Relaxed point defects in MnPt5In (P4/mmm)

Each is one defect in a periodic cell, named by the atoms that it adds and removes. Nearby atoms may have rearranged, and its site needn't be the most stable one. Unless it was free, the lattice is the bulk crystal's, which may come from another functional.

One Mn vacancy (In8Mn7Pt40, net moment 31.5 μB), relaxed in r2SCAN:
55
Lattice="-7.7469 -7.7469 0 0 7.7469 7.913 -15.4939 15.4939 15.8261" pbc="T T T"
Pt -5.826 -5.826 0
Mn -3.873 -3.873 0
Pt -1.921 -1.921 0
Pt -7.747 -5.85 1.915
Pt -1.897 0 1.915
Pt -5.815 -3.877 1.969
Pt -3.87 -1.932 1.969
In -9.672 -1.925 3.968
In -5.822 -1.925 3.968
In -5.822 1.925 3.968
Pt -5.815 3.87 5.944
Pt -3.87 5.815 5.944
Pt -9.644 0 5.998
Pt -7.747 1.897 5.998
Pt -13.559 1.935 7.913
Pt -9.668 1.921 7.913
Mn -11.62 3.873 7.913
Mn -7.747 3.874 7.913
Pt -9.682 5.812 7.913
Pt -5.812 5.812 7.913
Mn -7.747 7.747 7.913
Mn -3.874 7.747 7.913
Pt -15.494 1.938 9.882
Pt -11.617 1.932 9.882
Pt -13.562 3.877 9.882
Pt -9.679 3.87 9.882
Pt -11.624 5.815 9.882
Pt -7.747 5.809 9.882
Pt -9.685 7.747 9.882
Pt -5.809 7.747 9.882
In -13.569 5.822 11.858
In -9.672 9.672 11.881
Pt -17.432 7.747 13.857
Pt -13.556 7.747 13.857
Pt -15.494 9.685 13.857
Pt -11.617 9.679 13.857
Pt -13.562 11.624 13.857
Pt -9.679 11.617 13.857
Pt -11.624 13.562 13.857
Pt -7.747 13.556 13.857
Pt -17.429 9.682 15.826
Mn -15.494 11.62 15.826
Pt -13.573 13.573 15.826
Mn -11.62 15.494 15.826
Pt -15.494 13.597 17.741
Pt -13.597 15.494 17.741
Pt -19.371 9.679 17.795
Pt -17.426 11.624 17.795
In -17.419 13.569 19.771
In -17.419 17.419 19.771
In -13.569 17.419 19.771
Pt -21.344 15.494 21.824
Pt -19.371 17.426 21.77
Pt -17.426 19.371 21.77
Pt -15.494 21.344 21.824
